Relaxed structures from a DFT study of the aqueous equilibrium [Sc(H2O)7]³⁺ + C4H4O6²⁻ ⇌ [Sc(C4H4O6)(H2O)4]⁺ + 3 H2O; ligand, in any protonation state: L-tartrate

They can include metastable forms and fragments. Learned potentials proposed many of the starting structures.

A dissolved species (4 C, 12 H, 10 O and 1 Sc atoms, charge +1, singlet), relaxed in B3LYP-D4 in a continuum of water:
27
pbc="F F F"
Sc 0.155 0.92 0.32
O -0.78 0.423 -1.523
C -1.186 -0.772 -1.781
O -1.599 -1.165 -2.874
C -1.08 -1.734 -0.587
O -1.104 -0.958 0.617
C 0.242 -2.533 -0.581
O 0.188 -3.546 -1.554
C 1.501 -1.664 -0.761
O 1.525 -0.535 -0.142
O 2.421 -2.104 -1.454
H -1.913 -2.449 -0.594
H 0.323 -2.968 0.434
O 0.139 0.475 2.486
O 1.818 2.085 1.22
O -1.622 2.056 0.881
O 0.584 2.575 -1.066
H -2.023 -0.753 0.86
H 1.072 -3.583 -1.965
H -0.447 -0.222 2.824
H 0.151 1.179 3.156
H 2.303 1.706 1.971
H 2.486 2.5 0.65
H -1.887 2.238 1.796
H -2.036 2.73 0.319
H 0.041 2.608 -1.87
H 0.73 3.492 -0.781

A dissolved species (4 C, 14 H, 11 O and 1 Sc atoms, charge +1, singlet), relaxed in B3LYP-D4 in a continuum of water:
30
pbc="F F F"
Sc -0.819 -0.267 -0.119
O 0.33 0.477 -1.756
C 1.615 0.531 -1.744
O 2.312 1.109 -2.583
C 2.261 -0.166 -0.543
O 1.302 -1.129 -0.109
C 2.581 0.814 0.608
O 3.719 1.578 0.289
C 1.4 1.719 1.004
O 0.231 1.198 1.01
O 1.654 2.887 1.33
H 3.193 -0.662 -0.849
H 2.779 0.184 1.499
O -2.957 -0.62 0.609
O -1.111 -2.476 -0.393
O -2.061 -0.594 -2.005
O -0.525 -1.19 1.942
O -1.914 1.69 -0.396
H 1.586 -1.571 0.71
H 3.545 2.477 0.625
H -3.325 0.034 1.224
H -3.157 -1.489 0.993
H -0.431 -3.087 -0.066
H -1.303 -2.742 -1.306
H -1.827 -0.01 -2.744
H -3.025 -0.536 -1.906
H -1.244 -1.685 2.366
H -0.209 -0.552 2.601
H -1.736 2.35 0.293
H -2.865 1.726 -0.583

A dissolved species (4 C, 16 H, 12 O and 1 Sc atoms, charge +1, singlet), relaxed in B3LYP-D4 in a continuum of water:
33
pbc="F F F"
Sc 0.738 -0.079 0.798
O -1.362 0.113 0.661
C -1.994 0.526 -0.378
O -2.348 1.703 -0.549
C -2.23 -0.481 -1.512
O -2.006 -1.827 -1.118
C -1.303 -0.172 -2.716
O -1.961 0.679 -3.628
C 0.072 0.415 -2.338
O 0.646 -0.08 -1.31
O 0.548 1.295 -3.068
H -3.264 -0.359 -1.871
H -1.09 -1.151 -3.184
O 1.423 1.203 2.532
O 0.318 2.21 0.386
O 2.747 0.748 0.11
O 0.348 -2.213 0.189
O -0.22 -1.098 2.658
O 2.376 -1.346 1.717
H -2.685 -2.088 -0.476
H -1.279 1.286 -3.971
H 1.041 2.095 2.496
H 1.384 0.916 3.457
H -0.6 2.372 0.088
H 0.887 2.627 -0.28
H 3.201 1.385 0.685
H 2.71 1.151 -0.772
H -0.494 -2.176 -0.333
H 0.161 -2.787 0.949
H -1.154 -0.857 2.765
H 0.174 -1.047 3.542
H 3.093 -0.88 2.176
H 2.124 -2.083 2.296

A dissolved species (4 C, 10 H, 9 O and 1 Sc atoms, charge +1, singlet), relaxed in B3LYP-D4 in a continuum of water:
24
pbc="F F F"
Sc 0.196 -0.552 -1.039
O -2.357 2.411 0.261
C -1.414 1.655 0.049
O -1.316 0.844 -0.958
C -0.238 1.567 1.033
O 0.875 1.097 0.259
C -0.512 0.59 2.204
O -1.388 1.19 3.124
C -1.029 -0.798 1.775
O -0.507 -1.319 0.716
O -1.88 -1.345 2.476
H -0.017 2.559 1.451
H 0.475 0.4 2.673
O -0.714 -1.872 -2.441
O 2.005 -1.655 -0.654
O 1.281 0.452 -2.621
H 1.678 1.012 0.803
H -1.98 0.485 3.447
H -1.404 -1.62 -3.078
H -0.322 -2.707 -2.75
H 2.193 -2.08 0.199
H 2.858 -1.482 -1.086
H 1.894 1.185 -2.442
H 1.623 -0.018 -3.4

A dissolved species with 12 outer waters (4 C, 36 H, 22 O and 1 Sc atoms, charge +1, singlet), relaxed in B3LYP-D4 in a continuum of water:
63
pbc="F F F"
Sc -0.483 -0.598 0.495
O -1.041 -1.155 -1.528
C -1.443 -2.349 -1.796
O -1.583 -2.814 -2.931
C -1.72 -3.205 -0.55
O -1.956 -2.335 0.55
C -0.532 -4.113 -0.17
O -0.473 -5.221 -1.035
C 0.826 -3.39 -0.127
O 0.853 -2.202 0.376
O 1.817 -3.987 -0.552
H -2.593 -3.849 -0.726
H -0.729 -4.438 0.87
O -1.02 -0.989 2.64
O 0.935 0.534 1.789
O -2.17 0.777 0.596
O 0.511 0.802 -0.76
H -2.886 -1.962 0.483
H 0.472 -5.382 -1.213
H -1.544 -1.802 2.719
H -1.574 -0.267 3.038
H 1.01 0.231 2.707
H 1.847 0.793 1.485
H -2.422 1.027 1.525
H -2.078 1.625 0.08
H 0.416 0.758 -1.742
H 0.995 1.634 -0.561
O -1.519 3.49 3.897
H -0.935 3.521 3.097
H -0.916 3.489 4.656
O 2.662 -0.63 -3.365
H 2.749 -1.496 -3.79
H 2.864 -0.79 -2.408
O 0.197 0.517 -3.432
H -0.412 -0.177 -3.102
H 1.078 0.067 -3.509
O -0.015 3.231 -2.708
H 0.041 2.334 -3.108
H -0.15 3.846 -3.445
O -4.236 -1.091 0.196
H -3.744 -0.245 0.264
H -4.872 -1.08 0.928
O -2.59 1.119 3.228
H -3.468 1.006 3.622
H -2.229 1.98 3.576
O -1.791 3.13 -0.608
H -2.555 3.704 -0.765
H -1.219 3.196 -1.413
O -0.063 3.298 1.587
H 0.192 2.359 1.688
H -0.748 3.292 0.88
O 1.799 3.257 -0.551
H 1.227 3.551 0.189
H 1.287 3.437 -1.37
O 3.23 -1.04 -0.7
H 3.347 -0.19 -0.219
H 2.434 -1.444 -0.294
O 5.27 -2.874 -0.331
H 4.805 -3.711 -0.183
H 4.548 -2.212 -0.45
O 3.291 1.317 0.752
H 2.982 2.09 0.231
H 4.026 1.628 1.303

A dissolved species with 12 outer waters (4 C, 38 H, 23 O and 1 Sc atoms, charge +1, singlet), relaxed in B3LYP-D4 in a continuum of water:
66
pbc="F F F"
Sc 0.025 0.035 -0.134
O 1.044 1.377 -1.579
C 2.294 1.661 -1.514
O 2.893 2.435 -2.269
C 3.004 0.984 -0.343
O 2.278 -0.207 -0.096
C 2.996 1.895 0.916
O 3.933 2.935 0.774
C 1.597 2.452 1.211
O 0.625 1.629 1.222
O 1.486 3.676 1.418
H 4.05 0.761 -0.598
H 3.267 1.248 1.77
O -1.994 -0.9 0.448
O 0.332 -2.138 -0.562
O -0.841 -0.397 -2.249
O 0.372 -0.958 1.905
O -1.472 1.61 -0.38
H 2.684 -0.736 0.652
H 3.456 3.763 0.971
H -2.607 -0.312 0.958
H -1.903 -1.729 0.969
H 1.017 -2.669 -0.092
H 0.505 -2.32 -1.51
H -0.914 0.428 -2.79
H -1.741 -0.8 -2.256
H -0.115 -1.805 2.012
H 0.147 -0.431 2.721
H -1.272 2.569 -0.237
H -2.387 1.533 -0.733
O 3.068 -1.676 1.956
H 2.977 -2.53 1.473
H 2.151 -1.488 2.246
O 3.376 -2.845 -2.159
H 3.83 -3.452 -2.763
H 2.544 -2.597 -2.622
O -4.093 1.288 -1.116
H -4.555 1.882 -1.727
H -4.068 0.404 -1.546
O -1.628 2.257 2.79
H -2.399 1.821 2.37
H -0.905 2.169 2.132
O -1.354 -3.119 1.947
H -1.144 -3.94 1.476
H -1.842 -3.389 2.741
O -3.399 -1.27 -1.848
H -3.839 -2.109 -2.051
H -3.035 -1.351 -0.934
O -0.259 0.364 4.164
H -0.824 -0.18 4.733
H -0.854 1.066 3.793
O 0.916 -2.192 -3.325
H 0.457 -2.85 -3.869
H 0.267 -1.464 -3.175
O -3.751 0.839 1.593
H -4.508 0.513 2.102
H -4.105 1.111 0.717
O -0.882 4.227 0.031
H -0.091 4.152 0.613
H -1.561 4.639 0.587
O 2.449 -3.701 0.24
H 2.36 -4.663 0.313
H 2.866 -3.521 -0.642
O -0.694 2.02 -3.527
H 0.073 2.011 -2.903
H -0.303 1.979 -4.413
